Relaxed structures: Ru on Ga2AsSb(110)

The contact is strained to fit the semiconductor's face, in one or more orientations, and the learned potential PET-MAD chose the terminations. DFT then relaxed each cell, with the semiconductor's middle held.

A periodic cell with two interfaces (As25Ga54Ru105Sb28), relaxed in r2SCAN:
212
Lattice="-8.3514 0 0 -4.1757 -11.8105 0 -1.6917 -0.8626 42.2832" pbc="T T T"
Sb -10.439 -10.334 1.044
Sb -6.264 -10.334 1.044
Ga -8.351 -6.008 1.044
Ga -4.176 -6.008 1.044
Sb -6.264 -4.429 1.044
Sb -2.088 -4.429 1.044
Ga -8.351 -0.103 1.044
Ga -4.176 -0.103 1.044
Ga -10.439 -8.755 3.132
Ga -6.264 -8.755 3.132
As -8.351 -7.381 3.132
As -4.176 -7.381 3.132
Ga -6.264 -2.85 3.132
Ga -2.088 -2.85 3.132
As -8.351 -1.476 3.132
As -4.176 -1.476 3.132
Ga -12.527 -11.913 5.22
Ga -8.351 -11.913 5.22
Sb -10.439 -10.334 5.22
Sb -6.264 -10.334 5.22
Ga -8.351 -6.008 5.22
Ga -4.176 -6.008 5.22
Sb -6.264 -4.429 5.22
Sb -2.088 -4.429 5.22
Ga -6.264 -8.765 7.295
As -8.346 -7.409 7.287
As -4.183 -7.41 7.287
Ga -6.264 -2.821 7.282
Ga -2.088 -2.843 7.317
As -8.343 -1.457 7.315
As -4.185 -1.457 7.316
Ga -10.44 -8.795 7.372
Ga -8.278 -6.013 9.332
Ga -4.253 -6.013 9.332
Sb -2.09 -4.562 9.316
Ga -12.49 -11.881 9.4
Ga -8.391 -11.881 9.402
Sb -6.265 -10.389 9.35
Sb -6.265 -4.374 9.374
Sb -10.441 -10.252 9.591
Ga -2.089 -2.914 11.277
Ga -6.267 -8.81 11.388
As -8.234 -7.305 11.447
As -4.3 -7.305 11.447
As -8.415 -1.513 11.424
As -4.114 -1.514 11.426
Ga -6.265 -2.79 11.453
Ga -10.443 -8.463 11.613
Sb -6.261 -4.129 13.747
Sb -10.438 -11.306 13.775
Sb -6.265 -10.108 13.764
Ga -7.741 -6.645 13.833
Ga -4.792 -6.641 13.832
Sb -2.09 -3.739 13.801
Ga -8.801 -1.071 13.866
Ga -3.728 -1.072 13.87
As -10.442 -8.204 14.109
Ru -6.26 -12.057 15.71
Ru -6.263 -7.412 15.831
Ru -9.047 -2.684 15.838
Ru -3.482 -2.684 15.839
Ru -11.792 -12.093 15.921
Ru -9.088 -12.096 15.928
Ru -10.436 -9.784 15.922
Ru -7.65 -9.74 15.938
Ru -4.88 -9.746 15.938
Ru -9.02 -7.37 15.859
Ru -3.512 -7.368 15.857
Ru -7.654 -5.006 15.886
Ru -4.872 -5.005 15.889
Ru -6.264 -2.661 15.924
Ru -10.437 -5.047 15.967
Ru -7.661 -8.153 17.944
Ru -4.868 -8.156 17.937
Ru -6.263 -5.809 17.926
Ru -7.659 -3.427 17.93
Ru -4.87 -3.424 17.931
Ru -9.08 -1.074 17.927
Ru -3.449 -1.075 17.925
Ru -11.838 -10.522 17.98
Ru -9.036 -10.522 17.986
Ru -6.266 -10.538 17.951
Ru -10.441 -8.148 17.995
Ru -9.03 -5.81 17.966
Ru -3.496 -5.815 17.965
Ru -2.09 -3.433 17.952
Ru -6.266 -1.071 17.981
Ru -11.856 -12.104 20.046
Ru -9.03 -12.109 20.049
Ru -6.266 -12.099 20.041
Ru -6.263 -7.367 20.036
Ru -3.493 -7.373 20.049
Ru -10.441 -5.01 20.05
Ru -7.651 -5.007 20.043
Ru -4.878 -5.002 20.037
Ru -6.264 -2.654 20.05
Ru -9.05 -2.643 20.037
Ru -3.484 -2.638 20.035
Ru -10.443 -9.732 20.054
Ru -7.648 -9.729 20.06
Ru -4.88 -9.735 20.06
Ru -9.043 -7.369 20.051
Ru -11.838 -10.529 22.164
Ru -9.048 -10.526 22.165
Ru -6.264 -10.53 22.183
Ru -10.449 -8.165 22.188
Ru -7.658 -8.162 22.168
Ru -4.881 -8.165 22.167
Ru -9.049 -5.8 22.165
Ru -6.262 -5.801 22.182
Ru -3.483 -5.804 22.16
Ru -7.66 -3.434 22.167
Ru -4.872 -3.436 22.169
Ru -2.094 -3.437 22.168
Ru -9.053 -1.078 22.181
Ru -6.269 -1.075 22.174
Ru -3.483 -1.078 22.174
Ru -11.828 -12.095 24.311
Ru -9.057 -12.091 24.302
Ru -6.267 -12.091 24.302
Ru -10.45 -9.738 24.3
Ru -7.657 -9.739 24.3
Ru -4.871 -9.738 24.316
Ru -9.07 -7.383 24.288
Ru -6.253 -7.375 24.294
Ru -3.479 -7.373 24.294
Ru -10.451 -5.002 24.283
Ru -7.652 -5.001 24.291
Ru -4.861 -5.007 24.288
Ru -9.051 -2.643 24.299
Ru -6.256 -2.642 24.306
Ru -3.485 -2.642 24.301
Ru -7.665 -8.158 26.347
Ru -11.839 -10.531 26.416
Ru -9.054 -10.514 26.414
Ru -6.266 -10.514 26.41
Ru -10.462 -8.18 26.412
Ru -4.864 -8.161 26.385
Ru -9.068 -5.796 26.351
Ru -6.242 -5.787 26.354
Ru -3.465 -5.816 26.404
Ru -7.646 -3.41 26.374
Ru -4.873 -3.437 26.41
Ru -2.081 -3.437 26.375
Ru -9.05 -1.068 26.402
Ru -6.258 -1.089 26.411
Ru -3.482 -1.067 26.401
Ru -7.66 -9.742 28.425
Ru -9.01 -7.361 28.409
Ru -6.318 -7.353 28.401
Ru -10.449 -5.021 28.434
Ru -7.666 -5.048 28.364
Ru -9.077 -2.657 28.444
Ru -3.424 -2.66 28.435
Ru -11.832 -12.141 28.471
Ru -9.029 -12.089 28.466
Ru -6.294 -12.09 28.474
Ru -10.448 -9.772 28.508
Ru -4.898 -9.736 28.505
Ru -11.818 -7.38 28.519
Ru -4.832 -5.056 28.453
Ru -6.262 -2.68 28.568
Ga -7.868 -3.621 30.41
Ga -4.678 -3.468 30.428
Ga -10.067 -8.271 30.471
Ga -5.193 -8.035 30.471
Ga -1.998 -1.914 30.491
Sb -7.722 -11.186 30.614
Sb -11.978 -10.663 30.609
Sb -7.68 -6.505 30.557
Ga -6.095 -1.131 30.584
Sb -3.283 -5.8 30.704
Ga -8.012 -3.554 32.826
Ga -4.011 -3.526 32.835
Ga -7.802 -9.699 32.89
As -5.693 -8.353 32.926
As -9.937 -8.396 32.954
As -10.183 -2.327 32.954
As -6.03 -2.03 33.018
Ga -12.005 -9.716 33.117
Ga -10.022 -6.81 34.948
Sb -7.926 -5.241 34.87
Sb -3.809 -5.241 34.871
Sb -7.94 -11.182 35.013
Ga -5.852 -6.855 34.969
Ga -1.762 -0.99 35.004
Sb -12.183 -11.292 35.105
Ga -5.861 -0.868 35.12
Ga -12.131 -9.618 37.064
Ga -7.955 -9.618 37.064
As -10.043 -8.244 37.064
As -5.867 -8.244 37.064
Ga -7.955 -3.713 37.064
Ga -3.78 -3.713 37.064
As -10.043 -2.339 37.064
As -5.867 -2.339 37.064
Sb -12.131 -11.197 39.151
Sb -7.955 -11.197 39.151
Ga -10.043 -6.87 39.151
Ga -5.867 -6.87 39.151
Sb -7.955 -5.292 39.151
Sb -3.78 -5.292 39.151
Ga -5.867 -0.965 39.151
Ga -1.692 -0.965 39.151
Ga -12.131 -9.618 41.239
Ga -7.955 -9.618 41.239
As -10.043 -8.244 41.239
As -5.867 -8.244 41.239
Ga -7.955 -3.713 41.239
Ga -3.78 -3.713 41.239
As -10.043 -2.339 41.239
As -5.867 -2.339 41.239
